Relaxed structures from a DFT study of the aqueous equilibrium [Mn(NH2OH)(H2O)5]²⁺ + NH2OH ⇌ [Mn(NH2OH)2(H2O)4]²⁺ + H2O; ligand, in any protonation state: hydroxylamine

They can include metastable forms and fragments. Learned potentials proposed many of the starting structures.

A dissolved species (14 H, 1 Mn, 2 N and 6 O atoms, charge +2, sextet), relaxed in B3LYP-D4 in a continuum of water:
23
pbc="F F F"
Mn -0.287 -0.187 0.324
N 1.78 -0.27 1.285
O 2.52 0.909 0.981
H 2.351 -1.062 0.971
H 1.744 -0.335 2.308
N 0.553 1.872 -1.763
O 0.397 1.727 -0.392
H -0.282 2.307 -2.188
H 1.363 2.472 -1.984
O -0.793 -2.159 1.213
O -2.226 -0.167 -0.769
O -1.196 0.822 2.075
O 0.535 -0.999 -1.626
H 1.885 1.417 0.408
H 0.698 0.949 -2.214
H -1.433 -2.706 0.729
H -0.068 -2.76 1.45
H -2.462 -0.948 -1.295
H -3.014 0.033 -0.238
H -1.513 1.732 1.962
H -1.901 0.357 2.554
H -0.038 -1.536 -2.197
H 1.385 -1.467 -1.594

A dissolved species (14 H, 1 Mn, 2 N and 6 O atoms, charge +2, sextet), relaxed in B3LYP-D4 in a continuum of water:
23
pbc="F F F"
Mn -0.116 -0.197 -0.617
N 0.113 -0.361 2.428
O 0.885 -0.482 1.281
H -0.745 0.191 2.231
H 0.636 0.112 3.181
N 1.96 1.772 0.168
O 1.109 1.506 -0.901
H 2.948 1.755 -0.126
H 1.772 2.7 0.575
O -1.032 0.25 -2.6
O 1.187 -1.741 -1.587
O -1.67 0.951 0.614
O -1.607 -1.857 -0.371
H -0.176 -1.285 2.783
H 1.812 1.041 0.906
H -1.949 -0.031 -2.745
H -0.993 1.172 -2.905
H 1.63 -1.471 -2.407
H 1.891 -2.103 -1.025
H -1.617 1.919 0.561
H -2.612 0.735 0.521
H -2.183 -1.821 0.41
H -1.242 -2.757 -0.377

A dissolved species (14 H, 1 Mn, 2 N and 6 O atoms, charge +2, sextet), relaxed in B3LYP-D4 in a continuum of water:
23
pbc="F F F"
Mn -0.061 -0.427 -0.484
N 0.56 -1.159 2.322
O 0.842 -1.595 1.031
H 1.423 -0.926 2.836
H -0.044 -0.303 2.266
N -0.52 2.111 1.164
O -0.924 0.786 1.085
H 0.385 2.246 0.674
H -0.403 2.407 2.146
O 1.606 1.141 -0.493
O -1.983 -1.567 -0.696
O 0.891 -1.777 -1.981
O -0.814 0.793 -2.215
H 0.061 -1.882 2.862
H -1.215 2.741 0.732
H 2.426 0.896 -0.035
H 1.884 1.545 -1.331
H -1.91 -2.535 -0.685
H -2.669 -1.356 -0.042
H 1.106 -1.399 -2.849
H 1.686 -2.261 -1.706
H -0.549 1.726 -2.256
H -1.776 0.795 -2.344

A dissolved species with 12 outer waters (38 H, 1 Mn, 2 N and 18 O atoms, charge +2, sextet), relaxed in B3LYP-D4 in a continuum of water:
59
pbc="F F F"
Mn -0.247 -0.5 0.728
N 1.779 -0.594 1.852
O 2.785 0.049 1.062
H 2.124 -1.541 2.031
H 1.772 -0.119 2.76
N 0.974 0.896 -1.758
O 0.866 1.079 -0.376
H 0.227 1.418 -2.242
H 1.914 1.22 -2.086
O -0.789 -2.532 1.504
O -2.172 -0.208 -0.278
O -0.935 0.75 2.369
O 0.482 -1.724 -1.08
H 2.231 0.539 0.383
H 0.848 -0.111 -1.974
H -1.222 -2.994 0.753
H 0.054 -3.039 1.626
H -2.49 -0.837 -0.973
H -2.978 0.122 0.188
H -1.536 1.504 2.126
H -0.243 1.156 2.952
H -0.112 -2.505 -1.17
H 1.39 -2.074 -0.917
O -4.395 0.938 0.807
H -4.83 0.552 1.584
H -5.103 1.057 0.153
O 0.94 1.897 3.983
H 1.787 2.12 3.523
H 0.61 2.737 4.334
O -1.614 -0.088 -4.069
H -1.611 0.709 -3.491
H -0.681 -0.33 -4.168
O 1.641 -3.804 1.653
H 1.671 -4.772 1.625
H 2.186 -3.499 0.896
O -2.477 2.836 1.617
H -3.204 2.331 1.2
H -1.869 3.11 0.892
O -1.503 -3.612 -0.984
H -1.504 -4.52 -1.318
H -2.114 -3.096 -1.563
O 3.029 -2.418 -0.372
H 3.285 -1.545 -0.009
H 3.742 -2.682 -0.974
O -2.918 -1.774 -2.376
H -2.465 -1.228 -3.072
H -3.856 -1.804 -2.619
O -1.946 1.892 -2.148
H -1.511 2.634 -1.68
H -2.044 1.208 -1.449
O -0.516 3.379 -0.254
H 0.089 2.589 -0.196
H 0.05 4.163 -0.221
O 3.292 2.329 2.607
H 3.292 1.532 2.032
H 4.08 2.239 3.164
O 3.579 1.8 -2.346
H 4.008 2.042 -1.51
H 4.16 1.124 -2.73

A dissolved species with 12 outer waters (38 H, 1 Mn, 2 N and 18 O atoms, charge +2, sextet), relaxed in B3LYP-D4 in a continuum of water:
59
pbc="F F F"
Mn -0.115 -0.602 -0.492
N 0.442 -0.071 2.484
O 1.122 -0.432 1.319
H -0.486 0.308 2.214
H 0.974 0.673 2.989
N 1.993 1.577 -0.293
O 0.81 1.361 -1.002
H 2.817 1.441 -0.895
H 2.008 2.535 0.111
O -1.193 -0.569 -2.4
O 1.548 -1.769 -1.387
O -1.647 0.526 0.703
O -1.038 -2.545 0.047
H 0.272 -0.909 3.077
H 2.009 0.892 0.503
H -2.166 -0.395 -2.326
H -0.801 0.093 -3.012
H 2.007 -1.385 -2.177
H 2.234 -2.007 -0.729
H -1.657 1.483 0.471
H -2.583 0.211 0.736
H -1.792 -2.538 0.678
H -0.382 -3.145 0.475
O 0.342 3.451 -5.193
H 1.09 4.064 -5.111
H -0.436 3.989 -4.974
O 0.775 -4.016 1.518
H 1.65 -3.58 1.364
H 0.925 -4.972 1.47
O 0.566 1.159 -3.638
H 0.494 1.994 -4.155
H 0.751 1.41 -2.695
O -0.491 -2.597 3.49
H 0.001 -3.211 2.89
H -0.395 -2.964 4.382
O 2.845 -2.363 1.018
H 2.283 -1.587 1.313
H 3.709 -2.27 1.444
O -0.985 3.065 -0.078
H -1.442 3.584 -0.757
H -0.321 2.489 -0.561
O -4.099 -0.614 0.779
H -3.777 -1.367 1.332
H -4.813 -0.194 1.281
O -3.867 -0.32 -1.998
H -4.246 0.548 -2.205
H -4.003 -0.433 -1.031
O 1.267 3.887 1.278
H 0.37 3.815 0.875
H 1.481 4.832 1.301
O -2.883 -2.633 2.139
H -2.108 -2.615 2.753
H -3.301 -3.499 2.26
O 2.563 -0.686 -3.664
H 3.418 -0.237 -3.582
H 1.898 0.039 -3.776
O 1.865 2.194 3.397
H 2.827 2.073 3.369
H 1.669 2.832 2.671
